Relaxed structures: P4/mmm NbIr(101) on Pmmn RuB2(001)

5 cells of NbIr(101) on 5 of RuB2(001), with [12-1] along [2-10]; the film is strained by −0.3% and −2.6% in the plane and +1.5% along its normal. The learned potential PET-MAD placed the film on the substrate, for up to three pairs of terminations. DFT then relaxed up to 6 Å on each side of the interface, with the rest of the substrate held and the rest of the film rigid, and the same atoms of each slab alone.

The interface (60 B, 30 Ir, 30 Nb and 30 Ru atoms), relaxed in r2SCAN+rVV10:
150
Lattice="-5.7218 4.6449 0 -2.8609 -9.2898 0 0 0 38.4" pbc="T T F"
Ru -4.292 -6.968 6.905
Ru -7.153 -2.323 6.905
Ru -4.292 -2.323 6.905
Ru -1.431 -2.323 6.905
Ru -4.292 2.322 6.905
B -2.862 -8.441 7.575
B -5.722 -5.493 7.573
B -2.861 -5.493 7.573
B -5.723 -3.796 7.575
B -2.862 -3.796 7.575
B -5.722 -0.848 7.573
B -2.861 -0.848 7.573
B -5.723 0.849 7.575
B -2.862 0.849 7.575
B -5.722 3.797 7.573
B -4.292 -7.902 8.73
B -4.292 -6.032 8.73
B -7.153 -3.257 8.73
B -4.292 -3.257 8.73
B -1.431 -3.257 8.73
B -7.153 -1.387 8.73
B -4.292 -1.387 8.73
B -1.431 -1.387 8.73
B -4.292 1.388 8.73
B -4.292 3.258 8.73
Ru -5.722 -4.645 9.613
Ru -2.861 -4.645 9.613
Ru -5.722 0 9.613
Ru -2.861 0 9.613
Ru 0 0 9.613
Ru -4.292 -6.966 10.793
Ru -7.153 -2.321 10.793
Ru -4.292 -2.321 10.793
Ru -1.431 -2.321 10.793
Ru -4.292 2.324 10.793
B -2.861 -8.383 11.647
B -5.722 -5.552 11.647
B -2.861 -5.552 11.647
B -5.722 -3.738 11.647
B -2.861 -3.738 11.647
B -5.722 -0.907 11.647
B -2.861 -0.907 11.647
B -5.722 0.907 11.647
B -2.861 0.907 11.647
B -5.722 3.738 11.647
B -4.291 -7.874 12.76
B -4.291 -6.06 12.76
B -7.152 -3.229 12.76
B -4.291 -3.229 12.76
B -1.43 -3.229 12.76
B -7.152 -1.416 12.76
B -4.291 -1.416 12.76
B -1.43 -1.415 12.76
B -4.291 1.415 12.76
B -4.291 3.229 12.76
Ru -8.577 -4.644 13.608
Ru -5.723 -4.645 13.627
Ru -2.869 -4.646 13.607
Ru -5.724 0.006 13.604
Ru -2.862 -0.006 13.603
Ru -4.29 -6.957 14.823
Ru -7.163 -2.335 14.823
Ru -4.317 -2.34 14.807
Ru -1.435 -2.324 14.778
Ru -4.274 2.336 14.808
B -2.912 -3.703 15.649
B -2.907 -0.924 15.631
B -5.684 0.921 15.632
B -5.683 3.7 15.649
B -2.851 -8.377 15.659
B -2.883 -5.561 15.659
B -5.723 -0.943 15.687
B -2.869 0.939 15.687
B -5.713 -5.568 15.762
B -5.74 -3.725 15.761
B -1.395 -3.204 16.72
B -1.477 -1.443 16.721
B -4.251 -7.763 16.899
B -4.228 -6.066 16.904
B -7.226 -3.227 16.902
B -4.333 -3.161 16.924
B -7.205 -1.528 16.895
B -4.343 -1.468 16.863
B -4.255 1.462 16.862
B -4.263 3.156 16.925
Ru -5.763 0.04 17.54
Ru -2.836 -0.047 17.538
Ru -2.725 -4.581 17.556
Ru -0.147 -0.066 17.556
Ru -5.728 -4.646 17.697
Ir -1.452 -2.324 18.692
Nb -2.847 -6.97 18.983
Nb -4.142 -1.402 19.469
Nb -4.467 1.424 19.457
Ir -1.801 0.501 19.85
Nb -7.873 -5.216 19.874
Nb -3.604 -4.081 19.87
Ir -6.803 -0.477 19.868
Ir -5.34 -6.059 20.091
Ir -6.124 -3.223 20.095
Ir -4.316 -0.012 21.824
Ir -2.571 -8.323 21.987
Ir -3.208 -5.596 21.994
Nb -1.212 -3.59 22.016
Nb -1.729 -1.031 21.991
Ir -4.801 2.725 22.048
Ir -3.823 -2.743 22.059
Nb -6.392 -1.691 22.23
Nb -2.267 1.679 22.227
Nb -5.771 -4.659 22.281
Nb -3.567 -7.096 24.418
Ir -6.141 -6.167 24.418
Nb -4.139 -4.309 24.418
Ir -6.713 -3.38 24.418
Ir -2.136 -2.451 24.418
Nb -4.711 -1.522 24.418
Ir -7.286 -0.593 24.418
Ir -2.708 0.336 24.418
Nb -5.283 1.265 24.418
Nb -5.855 4.052 24.418
Ir -4.522 -5.838 26.745
Nb -7.097 -4.909 26.745
Nb -2.52 -3.98 26.745
Ir -5.095 -3.051 26.745
Nb -7.67 -2.122 26.745
Nb -3.092 -1.193 26.745
Ir -5.667 -0.264 26.745
Ir -1.09 0.665 26.745
Nb -3.664 1.594 26.745
Ir -6.239 2.523 26.745
Nb -4.928 -7.379 28.984
Nb -5.5 -4.592 28.984
Nb -6.072 -1.805 28.984
Nb -1.495 -0.876 28.984
Nb -6.644 0.982 28.984
Ir -2.951 -5.524 29.242
Ir -8.101 -3.666 29.242
Ir -3.523 -2.737 29.242
Ir -4.096 0.05 29.242
Ir -4.668 2.837 29.242
Ir -5.216 -5.985 31.259
Ir -5.788 -3.198 31.259
Ir -1.211 -2.269 31.259
Ir -6.361 -0.411 31.259
Ir -1.783 0.518 31.259
Nb -2.641 -6.91 31.481
Nb -7.79 -5.052 31.481
Nb -3.213 -4.123 31.481
Nb -3.785 -1.336 31.481
Nb -4.357 1.451 31.481

The strained slab of P4/mmm NbIr(101) alone (30 Ir and 30 Nb atoms), relaxed in r2SCAN+rVV10:
60
Lattice="-5.7218 4.6449 0 -2.8609 -9.2898 0 0 0 25.6" pbc="T T F"
Nb -3.029 -6.995 6.839
Nb -3.601 -4.208 6.839
Nb -4.173 -1.421 6.839
Nb -4.745 1.365 6.839
Nb -5.318 4.152 6.839
Ir -5.612 -6.076 7.159
Ir -6.184 -3.289 7.159
Ir -1.607 -2.361 7.159
Ir -6.756 -0.502 7.159
Ir -2.179 0.426 7.159
Ir -2.666 -8.381 9.137
Ir -3.238 -5.595 9.137
Ir -3.81 -2.808 9.137
Ir -4.382 -0.021 9.137
Ir -4.954 2.766 9.137
Nb -5.829 -4.663 9.406
Nb -1.251 -3.734 9.406
Nb -6.401 -1.877 9.406
Nb -1.823 -0.947 9.406
Nb -2.396 1.839 9.406
Nb -3.649 -7.125 11.638
Ir -6.224 -6.196 11.638
Ir -1.647 -5.268 11.638
Nb -4.222 -4.338 11.638
Ir -6.796 -3.409 11.638
Ir -2.219 -2.481 11.638
Nb -4.794 -1.551 11.638
Nb -0.216 -0.623 11.638
Ir -2.791 0.306 11.638
Nb -5.366 1.235 11.638
Ir -4.605 -5.868 13.964
Nb -7.18 -4.939 13.964
Nb -2.603 -4.01 13.964
Ir -5.178 -3.081 13.964
Nb -7.752 -2.152 13.964
Nb -3.175 -1.223 13.964
Ir -5.75 -0.294 13.964
Ir -1.172 0.635 13.964
Nb -3.747 1.564 13.964
Ir -6.322 2.493 13.964
Nb -5.011 -7.409 16.204
Nb -5.583 -4.622 16.204
Nb -6.155 -1.835 16.204
Nb -1.578 -0.906 16.204
Nb -6.727 0.952 16.204
Ir -3.034 -5.554 16.462
Ir -8.184 -3.696 16.462
Ir -3.606 -2.767 16.462
Ir -4.178 0.02 16.462
Ir -4.751 2.807 16.462
Ir -5.299 -6.015 18.479
Ir -5.871 -3.228 18.479
Ir -1.294 -2.299 18.479
Ir -6.444 -0.441 18.479
Ir -1.866 0.488 18.479
Nb -2.724 -6.94 18.701
Nb -7.873 -5.082 18.701
Nb -3.296 -4.153 18.701
Nb -3.868 -1.366 18.701
Nb -4.44 1.421 18.701
